Relaxed surfaces of Rb2MgMoP2O10 (P1)

Miller indices refer to the conventional cell with roughly a = 9.3 Å, b = 9.3 Å, c = 10.9 Å, alpha = 90.3°, beta = 90.5°, gamma = 90.2°. A slab's termination, or an adsorbate's site, needn't be the most stable one. Unless it was free, the lattice is the bulk crystal's, which may come from another functional.

A (001) slab (4 Mg, 4 Mo, 40 O, 8 P and 8 Rb atoms), relaxed in r2SCAN with the first 26 atoms held:
64
Lattice="9.3023 0 0 -0.0209 9.3375 0 0 0 26.831" pbc="T T F"
O 6.949 0.44 9.779
Rb 2.498 2.507 10.187
O 4.811 4.153 10.583
O 0.034 9.138 10.638
P 6.306 4.155 10.808
Mg 3.282 5.811 10.784
P 1.523 8.635 10.812
O 1.569 7.129 10.924
Mo 8.333 1.493 10.963
O 6.827 2.729 11.298
Rb 4.818 0.272 11.717
O 2.161 0.023 11.992
O 6.685 5.093 11.985
O 0.224 2.011 12.12
O 2.534 4.658 12.205
O 4.505 6.697 12.259
O 7.384 0.475 12.554
Rb 0.002 5.543 12.777
O 7.128 7.423 13.125
O 3.137 2.441 13.269
P 3.084 3.945 13.429
Mg 1.448 1.006 13.539
Mo 5.634 6.15 13.466
P 7.75 8.787 13.651
O 4.528 4.522 13.758
O 9.254 8.683 13.801
O 2.352 4.869 6.68
O 4.049 7.987 6.698
Rb 4.842 4.445 7.407
O 6.787 9.116 7.35
P 1.689 5.368 7.915
O 6.529 2.232 8.046
O 0.181 5.006 7.979
O 1.885 7.002 7.998
Mg 8.132 3.571 8.328
Mo 3.487 8.103 8.277
P 6.283 0.735 8.356
O 4.716 0.441 8.652
Rb 8.151 7.297 8.814
O 2.387 4.927 9.214
O 4.337 6.951 9.256
O 2.256 9.147 9.516
O 8.971 2.346 9.586
O 7.096 4.605 9.584
O 7.033 5.158 14.638
O 2.227 4.376 14.69
O 2.696 0.21 14.864
O 5.001 7.004 14.86
O 7.059 9.192 14.958
O 0.349 2.063 15.137
Rb 5.91 2.476 15.065
Rb 1.752 7.099 15.497
O 9.217 4.912 15.817
Mo 1.17 3.283 16.039
P 7.641 5.268 16.093
Mg 5.918 8.157 16.108
P 3.09 0.623 16.283
O 2.83 2.246 16.277
O 4.589 0.307 16.519
O 7.478 6.744 16.531
O 7.067 4.221 16.979
O 2.189 0.004 17.32
Rb 8.859 0.415 17.524
O 0.691 3.109 17.656

A (001) slab (4 Mg, 4 Mo, 40 O, 8 P and 8 Rb atoms), relaxed in r2SCAN with the first 19 atoms held:
64
Lattice="9.3023 0 0 -0.0209 9.3375 0 0 0 26.831" pbc="T T F"
O 2.352 4.869 6.678
O 4.049 7.987 6.696
O 6.787 9.116 7.348
Rb 4.842 4.445 7.405
P 1.689 5.368 7.913
O 6.529 2.232 8.043
O 0.181 5.006 7.977
O 1.885 7.002 7.995
Mg 8.132 3.571 8.326
Mo 3.487 8.103 8.274
P 6.283 0.735 8.354
O 4.716 0.441 8.65
Rb 8.151 7.297 8.812
O 2.387 4.927 9.212
O 4.337 6.951 9.254
O 2.256 9.147 9.514
O 8.971 2.346 9.584
O 7.096 4.605 9.582
O 6.949 0.44 9.776
Rb 2.58 2.486 10.246
O 4.82 4.17 10.593
Mg 3.292 5.766 10.746
O 0.035 9.096 10.665
P 6.314 4.17 10.808
P 1.541 8.662 10.83
Mo 8.312 1.459 10.948
O 1.687 7.171 10.969
O 6.842 2.731 11.23
Rb 4.858 0.056 11.622
O 2.175 0.121 11.963
O 6.721 5.066 11.998
O 0.147 1.942 12.177
O 4.572 6.623 12.188
O 2.474 4.725 12.26
O 7.316 0.502 12.612
Rb 0.011 5.722 12.78
O 7.079 7.461 13.226
O 2.881 2.523 13.423
Mo 5.657 6.082 13.443
P 3.056 4.021 13.454
Mg 1.449 0.895 13.621
O 4.544 4.425 13.664
P 7.737 8.83 13.688
O 9.244 8.708 13.771
O 6.984 5.032 14.574
Rb 5.882 2.357 14.846
O 2.346 4.571 14.788
O 4.992 6.902 14.835
O 2.637 0.104 15.01
O 7.116 9.191 15.042
O 0.462 2.094 15.352
O 9.196 4.911 15.699
Mo 1.472 3.33 16.016
P 7.665 5.13 16.004
Mg 5.956 8.041 16.09
Rb 0.956 7.439 16.199
O 3.017 2.233 16.27
P 3.153 0.569 16.373
O 4.652 0.213 16.526
O 7.394 6.573 16.508
O 7.135 4.021 16.873
O 2.288 0.158 17.523
O 1.089 3.575 17.655
Rb 8.218 1.798 17.909

A (001) slab with H2O added as an adsorbate (2 H, 4 Mg, 4 Mo, 41 O, 8 P and 8 Rb atoms), relaxed in r2SCAN with the first 19 atoms held:
67
Lattice="9.3023 0 0 -0.0209 9.3375 0 0 0 26.831" pbc="T T F"
O 2.352 4.869 6.678
O 4.049 7.987 6.696
O 6.787 9.116 7.348
Rb 4.842 4.445 7.405
P 1.689 5.368 7.913
O 6.529 2.232 8.043
O 0.181 5.006 7.977
O 1.885 7.002 7.995
Mg 8.132 3.571 8.326
Mo 3.487 8.103 8.274
P 6.283 0.735 8.354
O 4.716 0.441 8.65
Rb 8.151 7.297 8.812
O 2.387 4.927 9.212
O 4.337 6.951 9.254
O 2.256 9.147 9.514
O 8.971 2.346 9.584
O 7.096 4.605 9.582
O 6.949 0.44 9.776
Rb 2.588 2.488 10.271
O 4.813 4.159 10.583
O 0.044 9.097 10.653
P 6.305 4.167 10.809
Mg 3.27 5.743 10.771
P 1.549 8.653 10.827
Mo 8.324 1.444 10.937
O 1.677 7.16 10.96
O 6.841 2.728 11.235
Rb 4.867 0.04 11.616
O 2.188 0.105 11.96
O 6.676 5.044 12.027
O 0.166 1.951 12.155
O 4.531 6.63 12.2
O 2.477 4.715 12.318
O 7.355 0.475 12.566
Rb 0.002 5.713 12.76
O 7.067 7.457 13.165
O 2.973 2.5 13.422
P 3.013 4.006 13.542
Mo 5.605 6.117 13.471
Mg 1.436 0.925 13.575
P 7.771 8.789 13.641
O 9.277 8.638 13.687
O 4.477 4.519 13.816
Rb 6.24 2.461 14.286
O 7.001 5.132 14.59
O 2.188 4.465 14.818
O 5.024 7.038 14.832
O 7.206 9.189 15.001
O 2.487 0.159 15.056
O 0.289 2.082 15.111
O 9.142 4.895 15.79
O 4.793 0.76 15.984
Mo 1.113 3.266 16.047
P 7.598 5.223 16.045
Mg 6.007 8.154 16.125
P 3.284 0.736 16.217
Rb 0.986 7.508 16.216
O 2.721 2.251 16.369
O 7.456 6.674 16.52
O 6.965 4.173 16.903
O 2.983 9.308 17.516
O 0.535 3.168 17.646
Rb 6.997 1.758 17.813
H 4.242 8.733 17.885
O 5.235 8.333 17.983
H 5.214 7.565 18.558

A (001) slab with H2O added as an adsorbate (2 H, 4 Mg, 4 Mo, 41 O, 8 P and 8 Rb atoms), relaxed in r2SCAN with the first 20 atoms held:
67
Lattice="9.3023 0 0 -0.0209 9.3375 0 0 0 26.831" pbc="T T F"
O 0.691 3.109 6.678
Rb 8.859 0.415 6.81
O 2.189 0.004 7.014
O 7.067 4.221 7.354
O 4.589 0.307 7.815
O 7.478 6.744 7.802
P 3.09 0.623 8.051
O 2.83 2.246 8.057
P 7.641 5.268 8.24
Mg 5.918 8.157 8.226
Mo 1.17 3.283 8.295
O 9.217 4.912 8.517
Rb 1.752 7.099 8.836
O 0.349 2.063 9.196
Rb 5.91 2.476 9.269
O 7.059 9.192 9.375
O 2.696 0.21 9.469
O 5.001 7.004 9.474
O 2.227 4.376 9.644
O 7.033 5.158 9.696
O 4.513 4.496 10.609
O 9.235 8.74 10.608
P 7.725 8.828 10.699
Mg 1.545 0.952 10.886
P 3.061 3.974 10.931
Mo 5.626 6.128 10.865
O 3.04 2.477 11.105
O 7.082 7.465 11.174
Rb 9.235 5.506 11.571
O 7.277 0.519 11.765
O 0.133 1.999 12.038
O 2.495 4.728 12.114
O 4.525 6.704 12.077
O 6.652 5.091 12.308
O 2.152 0.22 12.681
Rb 4.833 0.238 12.869
O 6.784 2.784 13.12
O 1.514 7.149 13.153
Mo 8.308 1.525 13.269
P 6.246 4.237 13.532
Mg 3.26 5.911 13.55
O 9.158 9.095 13.549
P 1.356 8.591 13.563
O 4.758 4.298 13.758
Rb 2.593 2.572 14.406
O 9.07 2.452 14.549
O 7.09 0.624 14.731
O 7.045 4.686 14.749
O 4.106 7.477 14.79
O 1.747 8.727 15.071
O 2.424 5.453 15.339
O 4.944 1.686 15.497
Rb 7.864 7.389 15.643
P 6.307 1.243 15.926
Mg 8.251 3.658 15.857
Mo 3.108 7.712 16.219
O 0.08 5.103 16.306
O 7.129 2.314 16.639
P 1.559 5.311 16.626
O 6.184 0.035 16.968
O 3.482 9.125 17.09
H 5.209 9.227 17.149
Rb 4.741 3.919 17.185
O 1.652 6.827 17.166
O 4.377 6.65 17.292
O 2.111 4.313 17.58
H 4.213 6.81 18.23

A (001) slab with H2O added as an adsorbate (2 H, 4 Mg, 4 Mo, 41 O, 8 P and 8 Rb atoms), relaxed in r2SCAN with the first 20 atoms held:
67
Lattice="9.3023 0 0 -0.0209 9.3375 0 0 0 26.831" pbc="T T F"
O 0.691 3.109 6.678
Rb 8.859 0.415 6.81
O 2.189 0.004 7.014
O 7.067 4.221 7.354
O 4.589 0.307 7.815
O 7.478 6.744 7.802
P 3.09 0.623 8.051
O 2.83 2.246 8.057
P 7.641 5.268 8.24
Mg 5.918 8.157 8.226
Mo 1.17 3.283 8.295
O 9.217 4.912 8.517
Rb 1.752 7.099 8.836
O 0.349 2.063 9.196
Rb 5.91 2.476 9.269
O 7.059 9.192 9.375
O 2.696 0.21 9.469
O 5.001 7.004 9.474
O 2.227 4.376 9.644
O 7.033 5.158 9.696
O 4.532 4.487 10.583
O 9.262 8.716 10.578
P 7.753 8.804 10.68
Mg 1.475 1.008 10.864
P 3.075 3.973 10.906
Mo 5.634 6.112 10.864
O 3.055 2.477 11.071
O 7.1 7.449 11.152
O 7.337 0.486 11.75
Rb 9.272 5.615 11.866
O 2.511 4.753 12.058
O 4.549 6.672 12.107
O 0.082 2.009 12.193
Rb 4.731 0.229 12.262
O 6.653 5.087 12.324
O 2.121 0.343 12.642
O 6.787 2.789 13.119
Mo 8.205 1.468 13.35
O 1.752 7.294 13.39
P 6.259 4.231 13.553
Mg 3.237 5.743 13.587
P 1.441 8.746 13.633
O 9.212 9.056 13.662
O 4.768 4.262 13.766
O 6.743 0.399 14.407
Rb 2.882 2.414 14.668
O 8.844 2.213 14.797
O 7.069 4.686 14.765
O 1.889 4.911 14.809
O 1.955 9.121 15.094
O 4.173 6.735 15.242
O 4.551 0.147 15.53
P 5.99 0.798 15.737
Rb 8.091 7.402 15.7
O 5.861 2.309 15.831
Mg 8.054 3.535 16.015
Mo 3.268 7.968 16.073
P 1.518 5.191 16.265
O 1.751 6.799 16.423
O 0.018 4.955 16.508
O 6.725 0.219 16.928
O 2.398 4.46 17.235
Rb 5.005 4.613 17.188
H 7.419 1.571 17.551
O 7.83 2.483 17.735
O 3.785 8.048 17.676
H 8.568 2.373 18.34

A (001) slab with H2O added as an adsorbate (2 H, 4 Mg, 4 Mo, 41 O, 8 P and 8 Rb atoms), relaxed in r2SCAN with the first 20 atoms held:
67
Lattice="9.3023 0 0 -0.0209 9.3375 0 0 0 26.831" pbc="T T F"
O 0.691 3.109 6.678
Rb 8.859 0.415 6.81
O 2.189 0.004 7.014
O 7.067 4.221 7.354
O 4.589 0.307 7.815
O 7.478 6.744 7.802
P 3.09 0.623 8.051
O 2.83 2.246 8.057
P 7.641 5.268 8.24
Mg 5.918 8.157 8.226
Mo 1.17 3.283 8.295
O 9.217 4.912 8.517
Rb 1.752 7.099 8.836
O 0.349 2.063 9.196
Rb 5.91 2.476 9.269
O 7.059 9.192 9.375
O 2.696 0.21 9.469
O 5.001 7.004 9.474
O 2.227 4.376 9.644
O 7.033 5.158 9.696
O 4.515 4.49 10.6
O 9.228 8.701 10.595
P 7.721 8.819 10.698
Mg 1.528 0.936 10.851
P 3.059 3.978 10.932
Mo 5.616 6.117 10.866
O 3.032 2.483 11.113
O 7.058 7.473 11.188
Rb 9.259 5.601 11.601
O 7.303 0.521 11.765
O 0.176 1.978 12.042
O 2.513 4.748 12.115
O 4.527 6.66 12.107
O 6.678 5.078 12.295
O 2.184 0.075 12.519
Rb 4.869 0.098 12.889
O 6.826 2.78 13.137
Mo 8.348 1.505 13.273
O 1.535 7.116 13.4
P 6.301 4.237 13.534
P 1.432 8.613 13.584
O 9.224 9.099 13.561
Mg 3.245 5.85 13.656
O 4.818 4.306 13.806
Rb 2.635 2.462 14.186
O 9.109 2.422 14.557
O 7.134 0.579 14.713
O 7.124 4.697 14.737
O 4.132 7.437 14.939
O 1.936 9.017 14.995
O 2.345 5.01 15.316
O 4.963 1.64 15.406
Rb 8.013 7.37 15.654
P 6.308 1.196 15.878
Mg 8.255 3.588 15.863
Mo 3.125 7.902 16.312
O 0.096 4.899 16.536
O 7.085 2.287 16.612
P 1.544 5.345 16.584
O 1.451 6.953 16.629
Rb 4.767 4.061 16.857
O 6.181 9.304 16.898
O 3.527 0.02 17.109
H 5.278 9.288 17.272
O 3.847 6.764 17.6
O 2.262 4.888 17.837
H 3.234 5.988 17.923

A (001) slab with H2O added as an adsorbate (2 H, 4 Mg, 4 Mo, 41 O, 8 P and 8 Rb atoms), relaxed in r2SCAN with the first 19 atoms held:
67
Lattice="9.3023 0 0 -0.0209 9.3375 0 0 0 26.831" pbc="T T F"
O 2.352 4.869 6.678
O 4.049 7.987 6.696
O 6.787 9.116 7.348
Rb 4.842 4.445 7.405
P 1.689 5.368 7.913
O 6.529 2.232 8.043
O 0.181 5.006 7.977
O 1.885 7.002 7.995
Mg 8.132 3.571 8.326
Mo 3.487 8.103 8.274
P 6.283 0.735 8.354
O 4.716 0.441 8.65
Rb 8.151 7.297 8.812
O 2.387 4.927 9.212
O 4.337 6.951 9.254
O 2.256 9.147 9.514
O 8.971 2.346 9.584
O 7.096 4.605 9.582
O 6.949 0.44 9.776
Rb 2.589 2.487 10.27
O 4.814 4.161 10.585
O 0.044 9.097 10.655
P 6.307 4.168 10.809
Mg 3.275 5.746 10.768
P 1.549 8.655 10.827
Mo 8.323 1.446 10.938
O 1.683 7.163 10.965
O 6.842 2.728 11.235
Rb 4.867 0.043 11.621
O 2.19 0.111 11.956
O 6.682 5.045 12.025
O 0.164 1.951 12.157
O 4.538 6.632 12.197
O 2.482 4.717 12.316
O 7.357 0.478 12.571
Rb 0.003 5.71 12.757
O 7.07 7.461 13.172
O 2.97 2.503 13.422
P 3.021 4.009 13.537
Mo 5.613 6.117 13.469
Mg 1.441 0.924 13.574
P 7.779 8.792 13.645
O -0.019 8.637 13.683
O 4.487 4.515 13.805
Rb 6.221 2.454 14.301
O 7.006 5.123 14.583
O 2.209 4.473 14.822
O 5.025 7.03 14.832
O 2.501 0.153 15.046
O 7.215 9.192 15.006
O 0.3 2.079 15.137
O 9.155 4.888 15.772
O 4.805 0.72 15.995
Mo 1.15 3.269 16.046
P 7.611 5.214 16.035
Mg 6.006 8.151 16.123
P 3.293 0.714 16.22
Rb 1.022 7.478 16.198
O 2.748 2.243 16.358
O 7.466 6.664 16.512
O 6.988 4.157 16.893
O 2.964 9.297 17.514
Rb 7.226 1.716 17.735
O 0.587 3.205 17.653
H 4.281 8.695 17.913
O 5.249 8.296 17.994
H 5.224 7.522 18.563

A (001) slab (4 Mg, 4 Mo, 40 O, 8 P and 8 Rb atoms), relaxed in r2SCAN with the first 20 atoms held:
64
Lattice="9.3023 0 0 -0.0209 9.3375 0 0 0 26.831" pbc="T T F"
O 0.691 3.109 6.678
Rb 8.859 0.415 6.81
O 2.189 0.004 7.014
O 7.067 4.221 7.354
O 4.589 0.307 7.815
O 7.478 6.744 7.802
P 3.09 0.623 8.051
O 2.83 2.246 8.057
P 7.641 5.268 8.24
Mg 5.918 8.157 8.226
Mo 1.17 3.283 8.295
O 9.217 4.912 8.517
Rb 1.752 7.099 8.836
O 0.349 2.063 9.196
Rb 5.91 2.476 9.269
O 7.059 9.192 9.375
O 2.696 0.21 9.469
O 5.001 7.004 9.474
O 2.227 4.376 9.644
O 7.033 5.158 9.696
O 4.522 4.486 10.578
O 9.245 8.686 10.579
P 7.737 8.814 10.691
Mg 1.487 0.956 10.846
P 3.07 3.975 10.915
Mo 5.633 6.11 10.859
O 3.037 2.48 11.101
O 7.072 7.462 11.171
O 7.339 0.502 11.762
Rb 9.282 5.639 11.755
O 2.535 4.748 12.098
O 4.562 6.638 12.134
O 0.17 1.918 12.159
O 6.684 5.052 12.248
O 2.18 0.103 12.528
Rb 4.872 0.064 12.699
O 6.851 2.789 13.147
Mo 8.277 1.487 13.37
P 6.348 4.255 13.528
O 1.727 7.165 13.554
P 1.443 8.643 13.585
O 9.249 9 13.649
Mg 3.333 5.72 13.662
O 4.87 4.284 13.812
Rb 2.764 2.435 14.143
O 6.991 0.491 14.531
O 9.029 2.299 14.719
O 7.239 4.752 14.654
O 2.13 4.863 15.015
O 1.995 9.147 15.036
O 4.198 7.069 15.271
O 4.708 0.792 15.509
Rb 8.017 7.281 15.756
P 6.201 0.857 15.896
Mg 8.063 3.543 15.941
Mo 3.009 7.967 16.146
O 6.591 2.312 16.289
P 1.646 5.014 16.446
O 0.139 4.773 16.583
O 1.793 6.68 16.694
O 6.583 9.209 16.947
O 2.483 4.337 17.473
O 3.536 8.639 17.603
Rb 4.187 2.265 17.999

A (001) slab with NH3 added as an adsorbate (3 H, 4 Mg, 4 Mo, 1 N, 40 O, 8 P and 8 Rb atoms), relaxed in r2SCAN with the first 20 atoms held:
68
Lattice="9.3023 0 0 -0.0209 9.3375 0 0 0 26.831" pbc="T T F"
O 0.691 3.109 6.678
Rb 8.859 0.415 6.81
O 2.189 0.004 7.014
O 7.067 4.221 7.354
O 4.589 0.307 7.815
O 7.478 6.744 7.802
P 3.09 0.623 8.051
O 2.83 2.246 8.057
P 7.641 5.268 8.24
Mg 5.918 8.157 8.226
Mo 1.17 3.283 8.295
O 9.217 4.912 8.517
Rb 1.752 7.099 8.836
O 0.349 2.063 9.196
Rb 5.91 2.476 9.269
O 7.059 9.192 9.375
O 2.696 0.21 9.469
O 5.001 7.004 9.474
O 2.227 4.376 9.644
O 7.033 5.158 9.696
O 4.522 4.495 10.597
O 9.254 8.682 10.55
P 7.749 8.805 10.679
Mg 1.446 0.948 10.826
P 3.067 3.981 10.921
Mo 5.633 6.122 10.869
O 3.039 2.485 11.102
O 7.089 7.452 11.159
O 7.358 0.49 11.749
Rb 9.266 5.618 11.724
O 2.511 4.757 12.091
O 4.551 6.685 12.115
O 0.161 1.95 12.189
O 6.666 5.101 12.32
Rb 4.792 0.283 12.439
O 2.14 0.098 12.469
O 6.858 2.788 13.079
Mo 8.265 1.453 13.372
P 6.29 4.201 13.527
O 1.689 7.164 13.479
Mg 3.327 5.775 13.621
P 1.465 8.65 13.584
O 4.794 4.182 13.723
O 9.253 9.038 13.658
Rb 2.574 2.469 14.124
O 6.835 0.475 14.441
O 8.932 2.254 14.769
O 7.048 4.657 14.762
O 2.069 9.181 14.954
O 2.471 4.893 15.166
O 4.336 6.972 15.205
Rb 7.907 7.297 15.436
O 4.593 0.458 15.527
P 6.131 0.787 15.853
Mg 8.09 3.551 16.03
O 6.321 2.282 16.128
O 0.117 5.123 16.058
Mo 3.379 8.152 16.057
P 1.6 5.347 16.349
O 1.894 6.944 16.414
Rb 4.694 4.41 16.91
O 6.658 9.203 16.885
O 2.038 4.702 17.636
O 3.866 8.29 17.66
N 8.781 3.077 18.001
H 8.855 2.074 18.144
H 0.416 3.5 18.059
H 8.267 3.429 18.801

A (001) slab with NH3 added as an adsorbate (3 H, 4 Mg, 4 Mo, 1 N, 40 O, 8 P and 8 Rb atoms), relaxed in r2SCAN with the first 20 atoms held:
68
Lattice="9.3023 0 0 -0.0209 9.3375 0 0 0 26.831" pbc="T T F"
O 0.691 3.109 6.678
Rb 8.859 0.415 6.81
O 2.189 0.004 7.014
O 7.067 4.221 7.354
O 4.589 0.307 7.815
O 7.478 6.744 7.802
P 3.09 0.623 8.051
O 2.83 2.246 8.057
P 7.641 5.268 8.24
Mg 5.918 8.157 8.226
Mo 1.17 3.283 8.295
O 9.217 4.912 8.517
Rb 1.752 7.099 8.836
O 0.349 2.063 9.196
Rb 5.91 2.476 9.269
O 7.059 9.192 9.375
O 2.696 0.21 9.469
O 5.001 7.004 9.474
O 2.227 4.376 9.644
O 7.033 5.158 9.696
O 4.522 4.492 10.596
O 9.253 8.68 10.553
P 7.748 8.804 10.679
Mg 1.448 0.949 10.829
P 3.066 3.98 10.921
Mo 5.63 6.119 10.869
O 3.038 2.483 11.101
O 7.085 7.455 11.162
O 7.357 0.493 11.746
Rb 9.266 5.618 11.725
O 2.511 4.753 12.093
O 4.546 6.679 12.115
O 0.158 1.951 12.187
O 6.664 5.098 12.317
Rb 4.791 0.262 12.43
O 2.139 0.101 12.476
O 6.854 2.79 13.082
Mo 8.262 1.455 13.368
P 6.293 4.205 13.531
O 1.683 7.165 13.479
Mg 3.318 5.771 13.626
P 1.459 8.651 13.588
O 4.798 4.192 13.737
O 9.248 9.038 13.656
Rb 2.588 2.459 14.13
O 6.831 0.473 14.436
O 8.933 2.253 14.765
O 7.064 4.66 14.758
O 2.057 9.175 14.963
O 2.437 4.888 15.158
O 4.324 6.961 15.203
O 4.591 0.444 15.523
Rb 7.926 7.304 15.457
P 6.127 0.788 15.847
Mg 8.092 3.543 16.031
O 6.306 2.286 16.115
O 0.105 5.117 16.112
Mo 3.372 8.144 16.057
P 1.596 5.336 16.365
O 1.89 6.936 16.422
Rb 4.706 4.428 16.903
O 6.662 9.216 16.885
O 2.068 4.689 17.638
O 3.867 8.282 17.658
H 8.917 1.933 18
N 8.821 2.943 17.952
H 0.447 3.377 18.038
H 8.305 3.203 18.785

A (001) slab (4 Mg, 4 Mo, 40 O, 8 P and 8 Rb atoms), relaxed in r2SCAN with the first 20 atoms held:
64
Lattice="9.3023 0 0 -0.0209 9.3375 0 0 0 26.831" pbc="T T F"
O 0.691 3.109 6.678
Rb 8.859 0.415 6.81
O 2.189 0.004 7.014
O 7.067 4.221 7.354
O 4.589 0.307 7.815
O 7.478 6.744 7.802
P 3.09 0.623 8.051
O 2.83 2.246 8.057
P 7.641 5.268 8.24
Mg 5.918 8.157 8.226
Mo 1.17 3.283 8.295
O 9.217 4.912 8.517
Rb 1.752 7.099 8.836
O 0.349 2.063 9.196
Rb 5.91 2.476 9.269
O 7.059 9.192 9.375
O 2.696 0.21 9.469
O 5.001 7.004 9.474
O 2.227 4.376 9.644
O 7.033 5.158 9.696
O 4.521 4.487 10.587
O 9.248 8.681 10.559
P 7.743 8.804 10.682
Mg 1.459 0.955 10.826
P 3.068 3.974 10.92
Mo 5.63 6.112 10.864
O 3.04 2.478 11.096
O 7.079 7.456 11.164
Rb 9.277 5.641 11.725
O 7.351 0.493 11.754
O 2.526 4.742 12.102
O 4.558 6.655 12.126
O 0.159 1.936 12.182
O 6.676 5.069 12.285
O 2.153 0.103 12.465
Rb 4.816 0.185 12.523
O 6.878 2.787 13.135
Mo 8.281 1.431 13.375
P 6.332 4.224 13.533
O 1.711 7.163 13.469
P 1.477 8.648 13.572
O 9.261 9.016 13.641
Mg 3.316 5.749 13.657
O 4.846 4.222 13.794
Rb 2.665 2.444 14.156
O 6.874 0.462 14.475
O 7.153 4.72 14.719
O 8.998 2.218 14.765
O 2.069 9.182 14.947
O 2.378 4.861 15.169
O 4.294 6.954 15.226
O 4.626 0.482 15.57
Rb 8.183 7.345 15.705
P 6.168 0.772 15.89
Mg 8.12 3.532 15.921
Mo 3.336 8.132 16.074
O 6.442 2.272 16.173
O 0.161 4.934 16.382
O 1.82 6.938 16.386
P 1.662 5.299 16.46
O 6.668 9.174 16.919
Rb 4.848 4.476 17.001
O 2.329 4.821 17.7
O 3.829 8.258 17.671
